Relaxed surfaces of Ca3Fe2Co3O12 (Ia-3d)

Miller indices refer to the conventional cell with roughly a = 12.3 Å. A slab's termination, or an adsorbate's site, needn't be the most stable one. Unless it was free, the lattice is the bulk crystal's, which may come from another functional.

A (110) slab (24 Ca, 24 Co, 16 Fe and 96 O atoms, net moment 36 μB), relaxed in r2SCAN+U with the first 92 atoms held:
160
Lattice="10.6751 0 0 -3.5584 10.0646 0 0 0 33.1819" pbc="T T F"
O 6.648 3.615 11.868
O 5.806 6.45 11.868
Co 4.448 0.629 12.368
O 3.439 2.11 12.441
Ca 4.448 4.403 12.368
Ca 8.006 5.661 12.368
O -1.66 7.955 12.441
Co -2.669 9.436 12.368
O 8.776 1.839 12.598
O 3.678 8.226 12.598
O 6.181 0.921 12.728
O 6.274 9.144 12.728
O 2.248 4.442 13.301
O -0.468 5.622 13.301
Fe 1.779 2.516 13.458
Fe 7.117 2.516 13.458
Fe 0 7.548 13.458
Fe 5.338 7.548 13.458
O 1.311 0.59 13.614
O 0.468 9.474 13.614
O 8.053 4.111 14.187
O 4.401 5.953 14.187
O 5.457 3.194 14.318
O 6.997 6.871 14.318
Ca 9.786 0.629 14.547
O 0.119 2.922 14.474
Co -0.89 4.403 14.547
Co 2.669 5.661 14.547
O 1.66 7.142 14.474
Ca 2.669 9.436 14.547
O 7.585 1.417 15.047
O 4.869 8.647 15.047
O 2.715 2.35 15.204
O -0.936 7.714 15.204
Ca 2.669 0 15.637
Co 4.448 2.516 15.637
Ca 6.227 5.032 15.637
Co -2.669 7.548 15.637
O 4.869 0.827 16.069
O -3.09 9.237 16.069
O -0.587 4.957 16.226
O 2.366 5.108 16.226
Co 8.006 1.887 16.726
Ca 0.89 3.145 16.726
Ca 0.89 6.919 16.726
Co 4.448 8.177 16.726
O 9.739 1.429 16.799
O 2.715 8.635 16.799
O 4.75 3.693 16.956
O 7.704 6.371 16.956
O 7.704 3.618 17.086
O 4.75 6.447 17.086
O 1.66 1.084 17.659
O 0.119 8.981 17.659
Fe 0 0 17.816
Fe 5.338 0 17.816
Fe -1.779 5.032 17.816
Fe 3.558 5.032 17.816
O 6.997 1.084 17.973
O 5.457 8.981 17.973
O 2.366 3.618 18.545
O -0.587 6.447 18.545
O -0.587 3.693 18.676
O 2.366 6.371 18.676
O 4.401 1.429 18.833
O -2.622 8.635 18.833
Co 2.669 1.887 18.905
Ca 6.227 3.145 18.905
Ca 6.227 6.919 18.905
Co -0.89 8.177 18.905
O 4.75 4.957 19.405
O 7.704 5.108 19.405
O 10.207 0.827 19.562
O 2.248 9.237 19.562
Ca 8.006 0 19.995
Co -0.89 2.516 19.995
Ca 0.89 5.032 19.995
Co 2.669 7.548 19.995
O 8.053 2.35 20.428
O 4.401 7.714 20.428
O 2.248 1.417 20.584
O -0.468 8.647 20.584
Ca 4.448 0.629 21.084
Co 4.448 4.403 21.084
Co 8.006 5.661 21.084
Ca -2.669 9.436 21.084
O 5.457 2.922 21.157
O 6.997 7.142 21.157
O 0.119 3.194 21.314
O 1.66 6.871 21.314
O 2.715 4.111 21.444
O -0.936 5.953 21.444
O 6.492 0.019 7.74
O 5.962 10.046 7.74
O -0.98 3.627 7.916
O 2.76 6.438 7.916
Ca 8.081 1.803 8.136
Ca 4.374 8.262 8.136
Co 0.652 3.059 8.209
Co 1.127 7.006 8.209
O 1.056 1.318 8.465
O 0.723 8.746 8.465
O 2 3.909 8.987
O 7.298 3.896 8.991
O -0.221 6.156 8.987
O 5.156 6.168 8.991
Fe 10.5 0.099 9.182
Fe -1.736 4.924 9.191
Fe 3.515 5.141 9.191
Fe 1.954 9.966 9.182
O 6.457 1.396 9.865
O 5.998 8.669 9.865
O 9.356 1.367 9.989
O 4.478 3.588 9.973
O 7.976 6.477 9.973
O 3.098 8.698 9.989
Ca 2.576 1.903 10.221
Co 6.207 3.164 10.175
Co 6.247 6.901 10.175
Ca -0.796 8.161 10.221
O 4.188 0.164 10.593
O -2.409 9.9 10.593
O -1.233 4.306 10.877
O 3.012 5.759 10.877
Ca 8.006 0 11.355
Co -0.851 2.551 11.352
Ca 0.89 5.032 11.387
Co 2.63 7.514 11.352
O 0.948 2.715 11.673
O 0.831 7.349 11.673
O 6.653 0.585 22.021
O 5.801 9.479 22.021
Fe 7.128 2.477 22.228
Fe 1.764 2.587 22.215
Fe 0.015 7.478 22.215
Fe 5.327 7.588 22.228
O 7.586 4.414 22.287
O 4.868 5.651 22.287
O 0.905 0.948 22.914
O 0.874 9.117 22.914
Co 9.782 0.827 23.035
O 3.407 1.881 22.999
O -1.628 8.184 22.999
Co 2.672 9.237 23.035
O 8.766 2.214 23.295
Ca -0.856 4.414 23.271
Ca 2.635 5.65 23.271
O 3.688 7.851 23.295
O 1.323 3.584 23.559
O 0.456 6.48 23.559
O 6.143 2.71 23.943
O 6.311 7.354 23.943
Ca 6.227 5.032 24.084
Ca 2.669 0 24.221
Co 4.444 2.542 24.327
Co 8.01 7.523 24.327
O 4.059 4.197 24.553
O 8.395 5.868 24.553
O 4.319 1.212 25.33
O -2.54 8.852 25.33

A (110) slab (24 Ca, 24 Co, 16 Fe and 96 O atoms, net moment 36 μB), relaxed in r2SCAN+U:
160
Lattice="10.6751 0 0 -3.5584 10.0646 0 0 0 32.4524" pbc="T T F"
O 5.045 5.797 7.739
O 4.835 9.328 7.701
O 0.455 0.472 7.875
O 1.336 9.3 7.879
Fe 5.064 7.497 7.988
O 3.528 2.245 8.333
Co 9.555 0.559 8.517
Co 2.969 9.427 8.505
O 8.931 2.212 8.558
O -1.391 8.276 8.559
Ca 2.847 5.218 8.672
O 3.412 7.525 8.664
Ca -0.804 4.339 8.783
Fe 0.411 8.067 8.858
O 0.688 6.23 8.981
Ca 2.209 0.571 9.215
O 1.282 3.546 9.204
O 6.346 7.458 9.301
O 6.275 2.706 9.489
Co 4.599 2.474 9.606
Co -2.55 7.565 9.715
Ca 6.241 5.05 9.861
O 8.462 5.803 10.042
O 4.162 4.121 10.167
O 3.141 9.938 10.231
O 9.511 0.049 10.292
O 4.161 1.165 10.732
Ca 8.074 1.859 10.76
O 0.695 8.422 10.77
Co 0.886 3.117 10.855
O -0.846 3.589 10.933
O 2.804 6.232 10.865
Co 1.058 6.519 10.913
Ca 4.391 8.09 10.913
O 1.18 1.365 11.136
O -2.366 8.694 11.06
Fe 1.811 9.977 11.683
O 7.259 3.924 11.786
O 5.279 6.039 11.777
Fe 7.092 10.01 11.847
Fe 8.899 4.981 11.948
Fe 3.64 4.901 11.966
O 1.931 3.881 12.097
O -0.143 6.041 12.136
O 6.532 1.321 12.533
O 5.908 8.597 12.631
O 9.496 1.283 12.746
O 2.927 8.613 12.692
Ca 2.659 1.779 12.941
O 4.512 3.453 12.918
O 7.98 6.433 12.904
Ca -0.84 8.148 12.876
Co 6.256 3.032 12.973
Co 6.257 6.88 13.016
O 0.605 10.058 13.318
O -2.361 9.926 13.453
O -1.312 4.125 13.677
O 3.129 5.763 13.669
Co 2.687 7.46 14.05
Ca 4.435 9.999 14.023
Co 9.803 2.436 14.077
Ca 0.903 4.947 14.105
O 0.862 2.603 14.503
O 0.966 7.3 14.487
O 6.665 3.515 14.65
O 5.819 6.347 14.667
Co 4.469 0.508 15.041
Co -2.646 9.342 15.119
O 3.454 1.981 15.188
Ca 4.466 4.297 15.178
Ca 8.031 5.58 15.158
O -1.625 7.869 15.177
O 8.79 1.735 15.378
O 3.701 8.155 15.352
O 6.184 0.834 15.452
O 6.3 9.045 15.492
O 2.28 4.339 16.137
O -0.447 5.532 16.081
Fe 1.797 2.417 16.236
Fe 7.131 2.428 16.224
Fe 0.018 7.449 16.217
Fe 5.352 7.461 16.229
O 0.501 9.372 16.315
O 1.332 0.5 16.371
O 8.079 4.013 16.96
O 4.405 5.866 17
O 5.48 3.122 17.1
O 7.011 6.767 17.075
Ca 9.81 0.547 17.295
O 0.154 2.837 17.276
Co -0.867 4.31 17.333
O 1.675 7.013 17.265
Ca 2.687 9.33 17.274
Co 2.689 5.54 17.411
O 7.598 1.314 17.785
O 4.885 8.547 17.802
O -0.918 7.636 17.949
O 2.745 2.268 17.965
Ca -0.877 9.98 18.347
Co 4.466 2.427 18.403
Ca 6.215 4.967 18.429
Co 8.023 7.468 18.375
O 4.909 0.731 18.784
O -3.091 9.157 18.775
O -0.582 4.893 18.999
O 2.384 5.026 19.134
Co 8.036 1.847 19.437
O 9.759 1.401 19.548
Ca 0.88 6.811 19.512
Co 4.477 8.064 19.48
O 2.733 8.485 19.534
Ca 0.939 3.116 19.576
O 7.717 6.315 19.706
O 4.706 3.581 19.761
O 7.687 3.564 19.822
O 4.753 6.353 19.92
O 1.636 1.009 20.316
O 0.152 8.913 20.355
Fe 1.861 9.933 20.487
Fe 7.12 10.013 20.504
Fe 8.871 4.977 20.605
O 7.058 1.007 20.676
O 5.48 8.956 20.667
Fe 3.59 4.945 20.769
O -0.599 6.398 21.317
O -0.587 3.662 21.393
Co 2.837 1.487 21.539
Ca 6.171 3.057 21.539
O -2.625 8.622 21.519
O 4.583 1.2 21.588
Co -0.893 8.15 21.598
O 2.474 3.39 21.682
O 2.381 6.198 21.72
Ca 6.295 6.892 21.692
O 4.92 4.905 22.222
O 7.731 5.082 22.16
O 2.383 9.153 22.285
O 10.241 0.771 22.411
Ca 8.021 0.017 22.592
Co -0.771 2.533 22.738
Co 2.819 7.506 22.846
O 4.495 7.738 22.963
O 8.125 2.426 23.152
Ca 0.429 5.603 23.237
O -0.497 8.578 23.248
O 2.467 1.198 23.471
Fe 2.19 3.035 23.594
Ca -2.583 9.371 23.67
Ca 4.626 0.185 23.78
O 5.191 2.493 23.788
O 0.388 3.244 23.894
Co 4.748 4.394 23.948
Co 7.776 5.592 23.935
O 7.152 7.244 23.895
O 1.749 7.277 24.119
Fe 6.843 2.465 24.464
O 3.115 4.267 24.574
O -1.324 5.504 24.577
O 6.825 0.765 24.714
O 6.614 4.295 24.751

A (100) slab (24 Ca, 24 Co, 16 Fe and 96 O atoms, net moment 40 μB), relaxed in r2SCAN+U with the first 68 atoms held:
160
Lattice="12.3265 0 0 0 12.3265 0 0 0 27.3465" pbc="T T F"
O 10.484 0.405 11.506
O 1.843 5.758 11.506
O 8.006 6.568 11.506
O 4.32 11.921 11.506
O 0.627 1.843 11.727
O 11.7 4.32 11.727
O 5.537 8.006 11.727
O 6.79 10.484 11.727
Fe 0 0 12.132
Fe 6.163 0 12.132
Ca 3.082 1.541 12.132
Co 9.245 1.541 12.132
Co 3.082 4.622 12.132
Ca 9.245 4.622 12.132
Fe 0 6.163 12.132
Fe 6.163 6.163 12.132
Ca 3.082 7.704 12.132
Co 9.245 7.704 12.132
Co 3.082 10.786 12.132
Ca 9.245 10.786 12.132
O 5.537 1.843 12.537
O 6.79 4.32 12.537
O 0.627 8.006 12.537
O 11.7 10.484 12.537
O 8.006 0.405 12.759
O 4.32 5.758 12.759
O 10.484 6.568 12.759
O 1.843 11.921 12.759
O 9.872 2.677 13.371
O 2.455 3.487 13.371
O 8.618 8.84 13.371
O 3.708 9.65 13.371
Ca 0 3.082 13.673
Co 6.163 3.082 13.673
Co 0 9.245 13.673
Ca 6.163 9.245 13.673
O 11.921 0.627 13.975
O 0.405 5.537 13.975
O 6.568 6.79 13.975
O 5.758 11.7 13.975
O 3.487 1.239 14.587
O 8.84 4.925 14.587
O 2.677 7.402 14.587
O 9.65 11.088 14.587
O 7.402 2.455 14.809
O 4.925 3.708 14.809
O 11.088 8.618 14.809
O 1.239 9.872 14.809
Ca 1.541 0 15.214
Co 4.622 0 15.214
Ca 7.704 0 15.214
Co 10.786 0 15.214
Fe 3.082 3.082 15.214
Fe 9.245 3.082 15.214
Co 1.541 6.163 15.214
Ca 4.622 6.163 15.214
Co 7.704 6.163 15.214
Ca 10.786 6.163 15.214
Fe 3.082 9.245 15.214
Fe 9.245 9.245 15.214
O 1.239 2.455 15.619
O 11.088 3.708 15.619
O 4.925 8.618 15.619
O 7.402 9.872 15.619
O 9.65 1.239 15.841
O 2.677 4.925 15.841
O 8.84 7.402 15.841
O 3.487 11.088 15.841
Ca 0 3.082 7.617
Ca 6.163 9.245 7.617
O 0.409 0.783 7.826
O 11.918 5.381 7.826
O 5.754 6.947 7.826
O 6.572 11.544 7.826
O 8.821 1.332 8.491
O 3.505 4.832 8.491
O 9.669 7.495 8.491
O 2.658 10.995 8.491
O 4.692 2.379 8.699
O 7.634 3.784 8.699
O 1.471 8.543 8.699
O 10.856 9.948 8.699
Co 1.497 0 8.971
Co 7.66 0 8.971
Co 4.666 6.164 8.971
Co 10.83 6.163 8.971
Ca 10.772 0.09 9.108
Ca 1.554 6.074 9.107
Ca 7.718 6.253 9.108
Ca 4.609 12.237 9.107
Fe 3.191 3.065 9.186
Fe 9.136 3.099 9.187
Fe 2.973 9.228 9.186
Fe 9.354 9.262 9.187
O 10.964 2.61 9.263
O 1.362 3.554 9.264
O 7.526 8.773 9.263
O 4.801 9.717 9.264
O 2.67 1.245 9.636
O 9.657 4.918 9.635
O 3.494 7.408 9.636
O 8.832 11.082 9.635
O 6.555 0.604 10.254
O 5.771 5.559 10.254
O 11.934 6.767 10.254
O 0.393 11.722 10.254
Ca 6.164 3.082 10.428
Ca 0 9.245 10.428
Co 0 3.081 10.593
Co 6.164 9.245 10.593
O 8.569 2.693 10.952
O 3.758 3.471 10.952
O 9.921 8.856 10.952
O 2.406 9.634 10.952
O 5.791 0.696 16.39
O 6.558 5.492 16.415
O 0.373 6.86 16.39
O 11.932 11.655 16.415
Ca 6.122 3.081 16.746
Ca 0.042 9.244 16.746
Co 0.013 3.089 16.79
Co 6.151 9.252 16.79
O 8.639 3.456 17.022
O 9.851 9.62 17.022
O 3.709 2.697 17.051
O 2.455 8.86 17.051
O 1.755 0.358 17.786
O 0.591 4.4 17.815
O 4.408 6.521 17.786
O 5.572 10.563 17.815
O 11.732 1.78 17.885
O 10.492 5.812 17.899
O 6.758 7.943 17.885
O 7.997 11.975 17.899
Fe 12.29 0.034 18.168
Fe 6.095 0.074 18.162
Fe 0.068 6.237 18.162
Fe 6.199 6.197 18.168
Co 3.106 1.547 18.346
Ca 9.318 1.592 18.292
Ca 2.981 4.578 18.311
Co 9.15 4.682 18.285
Co 3.057 7.711 18.346
Ca 9.172 7.755 18.292
Ca 3.183 10.741 18.311
Co 9.34 10.845 18.285
O 6.746 1.837 18.773
O 11.744 8 18.773
O 4.358 0.354 18.855
O 5.684 4.497 18.854
O 7.844 5.895 18.915
O 1.805 6.518 18.855
O 0.479 10.66 18.854
O 10.645 12.058 18.915
Co 7.004 3.427 19.54
Co 11.486 9.591 19.54
O 2.635 2.663 19.556
O 3.529 8.826 19.556
O 8.802 3.448 19.708
O 9.688 9.611 19.708
